Relaxed surfaces of Cu6Zn3Al (P21/m)

Miller indices refer to the conventional cell with roughly a = 8.0 Å, b = 3.9 Å, c = 8.3 Å, beta = 94.0°. A slab's termination, or an adsorbate's site, needn't be the most stable one. Unless it was free, the lattice is the bulk crystal's, which may come from another functional.

A (112) slab with Cu18Zn12 beyond the crystal's formula (Al6Cu54Zn30), relaxed in r2SCAN:
90
Lattice="8.7467 0 0 2.722 10.8807 0 0 0 25.5605" pbc="T T F"
Zn 8.337 6.669 7.334
Cu 6.14 7.888 7.33
Cu 10.497 7.859 7.319
Zn 3.959 6.686 7.401
Zn 4.019 4.061 7.721
Zn 8.381 4.091 7.721
Cu 1.793 5.401 7.673
Cu 6.165 5.409 7.691
Zn 8.412 1.55 8.233
Cu 1.835 2.885 8.182
Cu 6.201 2.864 8.183
Cu 4.025 1.588 8.426
Cu 1.827 0.281 8.633
Cu 6.216 0.301 8.645
Zn 11.127 9.842 8.721
Zn 6.731 9.908 8.752
Cu 4.534 8.598 9.081
Cu 8.915 8.593 9.061
Cu 2.429 7.198 9.492
Zn 6.809 7.23 9.516
Cu 4.611 5.912 9.743
Cu 8.968 5.886 9.726
Zn 6.809 4.602 9.965
Al 2.405 4.672 9.978
Cu 4.593 3.323 10.204
Cu 8.998 3.295 10.233
Al 2.461 1.924 10.409
Zn 6.808 1.982 10.45
Cu 0.258 0.693 10.691
Cu 4.633 0.661 10.689
Zn 9.551 10.239 10.943
Cu 5.169 10.261 10.955
Cu 2.983 8.971 11.169
Cu 7.358 8.984 11.207
Zn 9.565 7.629 11.434
Zn 5.137 7.71 11.468
Cu 2.997 6.342 11.791
Cu 7.381 6.317 11.79
Zn 5.177 5.032 12.046
Cu 9.565 5.017 12.036
Cu 2.987 3.712 12.263
Cu 7.365 3.722 12.279
Zn 5.195 2.407 12.531
Al 0.784 2.482 12.578
Cu 2.979 1.114 12.765
Cu 7.398 1.099 12.796
Al 3.568 10.612 12.983
Zn 7.904 10.687 13.029
Cu 5.734 9.372 13.282
Cu 10.112 9.382 13.298
Cu 3.534 8.077 13.524
Zn 7.922 8.062 13.515
Cu 5.718 6.777 13.77
Cu 10.102 6.752 13.77
Zn 7.962 5.384 14.092
Zn 3.534 5.465 14.127
Cu 1.369 4.124 14.392
Cu 5.742 4.11 14.354
Cu 7.931 2.833 14.606
Zn 3.548 2.855 14.617
Cu 1.372 1.521 14.869
Cu 5.744 1.552 14.871
Zn 3.569 0.231 15.111
Al 7.916 0.29 15.151
Cu 4.101 9.799 15.327
Cu 8.506 9.771 15.357
Al 10.695 8.422 15.582
Zn 6.29 8.492 15.595
Cu 4.131 7.208 15.834
Cu 8.488 7.183 15.818
Zn 6.29 5.865 16.044
Cu 1.924 5.896 16.069
Cu 4.185 4.501 16.499
Cu 8.565 4.496 16.479
Zn 6.368 3.186 16.809
Zn 1.972 3.252 16.84
Cu 4.162 1.913 16.915
Cu 8.55 1.932 16.928
Cu 6.352 0.625 17.135
Zn 1.965 0.663 17.328
Cu 6.898 10.231 17.377
Cu 11.264 10.209 17.379
Zn 4.718 9.003 17.839
Zn 9.08 9.033 17.839
Cu 2.56 7.693 17.887
Cu 6.935 7.685 17.869
Cu 2.603 5.235 18.241
Cu 6.959 5.207 18.231
Zn 4.762 6.425 18.226
Zn 9.14 6.409 18.159

A (112) slab with Al8Cu14Zn2 beyond the crystal's formula (Al14Cu50Zn20), relaxed in r2SCAN:
84
Lattice="8.7467 0 0 2.722 10.8807 0 0 0 25.0443" pbc="T T F"
Al 9.548 7.379 7.35
Cu 2.928 8.623 7.344
Al 5.174 7.541 7.482
Al 5.182 4.889 7.747
Cu 3 6.18 7.672
Cu 7.319 6.181 7.658
Cu 9.519 4.945 7.93
Cu 7.326 3.638 8.177
Cu 2.981 3.697 8.16
Zn 5.165 2.325 8.259
Al 0.787 2.448 8.314
Cu 2.939 1.133 8.621
Cu 7.376 1.091 8.66
Al 3.527 10.629 8.744
Zn 7.874 10.683 8.708
Cu 5.666 9.421 9.079
Cu 10.052 9.374 9.075
Zn 7.827 8.114 9.21
Cu 3.584 8.027 9.566
Cu 10.095 6.735 9.732
Cu 5.743 6.691 9.762
Zn 7.941 5.387 9.94
Zn 3.54 5.469 9.993
Cu 1.364 4.12 10.235
Cu 5.736 4.1 10.198
Zn 3.547 2.814 10.463
Cu 7.929 2.798 10.478
Cu 1.332 1.506 10.702
Cu 5.734 1.508 10.696
Zn 3.555 0.206 10.907
Al 7.896 0.243 10.988
Cu 8.481 9.749 11.148
Cu 4.066 9.81 11.222
Zn 6.261 8.467 11.435
Al 10.696 8.404 11.481
Cu 8.464 7.177 11.718
Cu 4.112 7.145 11.853
Zn 6.303 5.822 12.034
Cu 1.917 5.864 12.045
Cu 8.487 4.534 12.246
Cu 4.099 4.541 12.279
Zn 6.315 3.193 12.5
Zn 1.893 3.261 12.544
Cu 4.109 1.913 12.765
Cu 8.467 1.92 12.798
Zn 1.904 0.632 13.01
Cu 6.291 0.589 13
Cu 6.818 10.189 13.191
Cu 11.213 10.158 13.326
Zn 4.669 8.868 13.609
Al 8.981 8.93 13.563
Cu 6.863 7.525 13.823
Cu 2.449 7.585 13.896
Zn 4.653 6.248 14.138
Al 9.058 6.211 14.056
Cu 2.473 4.946 14.348
Cu 6.876 4.947 14.343
Zn 4.661 3.64 14.581
Cu 9.025 3.656 14.567
Cu 6.844 2.333 14.81
Cu 2.472 2.354 14.847
Zn 4.668 0.985 15.052
Zn 0.267 1.067 15.105
Cu 5.187 10.643 15.283
Cu 9.581 10.6 15.312
Cu 7.346 9.308 15.479
Zn 3.103 9.221 15.835
Cu 5.264 7.914 15.966
Cu 9.625 7.96 15.969
Zn 3.056 6.651 16.337
Al 7.402 6.705 16.3
Cu 5.268 5.321 16.423
Cu 9.579 5.363 16.385
Al 7.42 4.006 16.731
Zn 3.042 4.129 16.785
Cu 0.881 2.815 16.867
Cu 5.227 2.756 16.884
Cu 7.436 1.508 17.115
Al 3.026 1.565 17.297
Cu 0.889 0.273 17.386
Cu 5.208 0.274 17.372
Al 5.756 9.793 17.563
Cu 8.002 8.711 17.7
Al 10.129 9.956 17.695

A (112) slab with Al8Cu16Zn2 beyond the crystal's formula (Al14Cu52Zn20), relaxed in r2SCAN:
86
Lattice="8.7467 0 0 2.722 10.8807 0 0 0 25.0443" pbc="T T F"
Al 9.497 7.392 7.295
Cu 2.878 8.635 7.306
Cu 7.349 8.668 7.294
Al 5.123 7.565 7.353
Cu 7.289 6.207 7.63
Cu 2.974 6.199 7.65
Al 5.154 4.908 7.757
Cu 9.511 4.954 7.936
Cu 2.968 3.703 8.161
Cu 7.316 3.675 8.175
Zn 5.156 2.35 8.255
Al 0.779 2.449 8.312
Cu 2.931 1.134 8.616
Cu 7.369 1.121 8.635
Al 3.524 10.631 8.72
Zn 7.875 10.697 8.693
Cu 5.687 9.399 9.029
Cu 10.034 9.404 9.034
Cu 3.577 8.036 9.515
Zn 7.937 8.033 9.525
Cu 5.717 6.711 9.712
Cu 10.118 6.714 9.691
Zn 7.934 5.4 9.943
Zn 3.533 5.458 9.989
Cu 1.357 4.1 10.237
Cu 5.724 4.109 10.21
Zn 3.544 2.811 10.46
Cu 7.922 2.807 10.468
Cu 1.337 1.503 10.711
Cu 5.722 1.504 10.678
Zn 3.562 0.188 10.907
Al 7.891 0.263 10.946
Cu 4.074 9.812 11.173
Cu 8.498 9.792 11.222
Al 10.676 8.404 11.426
Zn 6.253 8.467 11.464
Cu 4.097 7.148 11.816
Cu 8.485 7.156 11.824
Cu 1.91 5.844 12.021
Zn 6.287 5.841 12.021
Cu 4.097 4.543 12.292
Cu 8.478 4.529 12.252
Zn 6.312 3.189 12.493
Zn 1.896 3.265 12.551
Cu 4.111 1.911 12.752
Cu 8.477 1.925 12.792
Zn 1.92 0.613 13.023
Cu 6.298 0.61 13.023
Cu 6.833 10.187 13.228
Cu 11.191 10.179 13.221
Zn 4.677 8.868 13.581
Al 9 8.93 13.618
Cu 2.431 7.542 13.823
Cu 6.856 7.523 13.871
Al 9.063 6.19 14.098
Zn 4.646 6.266 14.137
Cu 6.871 4.951 14.333
Cu 2.485 4.95 14.366
Zn 4.664 3.643 14.584
Cu 9.032 3.647 14.577
Cu 2.484 2.345 14.835
Cu 6.851 2.353 14.808
Zn 4.675 0.996 15.055
Zn 0.274 1.054 15.101
Cu 5.213 10.623 15.333
Cu 9.559 10.621 15.354
Zn 2.993 9.302 15.519
Cu 7.353 9.298 15.529
Cu 5.242 7.935 16.016
Cu 9.642 7.931 16.01
Al 7.406 6.704 16.325
Cu 5.276 5.32 16.428
Cu 9.585 5.333 16.409
Zn 3.055 6.637 16.352
Al 7.429 4.005 16.732
Zn 3.051 4.104 16.789
Cu 0.892 2.779 16.869
Cu 5.24 2.75 16.883
Cu 7.444 1.499 17.108
Al 3.054 1.546 17.288
Cu 0.919 0.247 17.415
Cu 5.233 0.255 17.394
Cu 8.051 8.7 17.739
Al 5.807 9.769 17.692
Al 10.18 9.943 17.749
Cu 3.581 8.666 17.751
